Relaxed point defects in In4As3P (P-43m)

Each is one defect in a periodic cell, named by the atoms that it adds and removes. Nearby atoms may have rearranged, and its site needn't be the most stable one. Unless it was free, the lattice is the bulk crystal's, which may come from another functional.

One interstitial C atom (As24CIn32P8, net moment 1.8 μB), relaxed in r2SCAN+rVV10 with the lattice free:
65
Lattice="12.2145 0 0 -0.0001 12.0575 -0.0316 -0.0001 -0.0316 12.0575" pbc="T T T"
As 9.071 3.112 0.016
As 3.146 8.998 0.016
In 1.767 1.445 1.429
In 7.583 1.497 1.48
In 10.762 4.521 1.469
In 4.625 4.582 1.489
In 7.6 7.449 1.481
In 1.514 7.516 1.452
In 4.676 10.545 1.491
In 10.439 10.4 1.636
As 0.081 2.922 2.906
As 6.108 3.038 3.022
As 3.043 6.035 3.006
As 9.205 6.008 2.997
As 0.01 9.048 2.988
As 6.152 9.008 3.029
As 3.146 12.02 3.038
As 9.071 0.032 3.096
In 10.762 1.485 4.505
In 1.49 4.513 4.496
In 7.64 4.552 4.535
In 4.605 7.5 4.536
In 10.737 7.503 4.533
In 1.514 10.584 4.52
In 4.625 1.506 4.566
In 7.6 10.555 4.588
P 0.007 -0.002 6.026
P 6.09 -0.002 6.026
As 3.043 3.022 6.019
As 9.205 3.013 5.992
P 0.026 6.026 6.01
P 6.124 6.026 6.01
As 3.043 9.03 6.001
As 9.205 9.039 6.028
In 7.6 1.497 7.433
In 1.514 1.468 7.5
In 10.738 4.549 7.487
In 4.605 4.552 7.484
In 1.49 7.54 7.524
In 7.64 7.501 7.485
In 4.625 10.546 7.454
In 10.762 10.567 7.515
As 9.071 12.02 8.924
As 3.146 0.032 8.982
As 0.01 3.004 9.032
As 6.152 3.045 8.992
As 3.043 6.017 9.014
As 9.205 6.044 9.023
As 6.109 9.015 8.998
As 0.081 9.131 9.115
In 10.439 1.652 10.384
In 4.676 1.507 10.529
In 7.6 4.604 10.539
In 4.625 7.47 10.53
In 7.583 10.556 10.54
In 1.514 4.537 10.568
In 10.762 7.531 10.551
In 1.767 10.608 10.592
As 3.146 3.054 12.004
P 0.007 6.011 12.039
P 6.09 6.011 12.039
As 9.071 8.94 12.004
C 0.915 -0.018 12.055
P 6.101 -0.018 12.055
P 11.442 -0.018 12.055
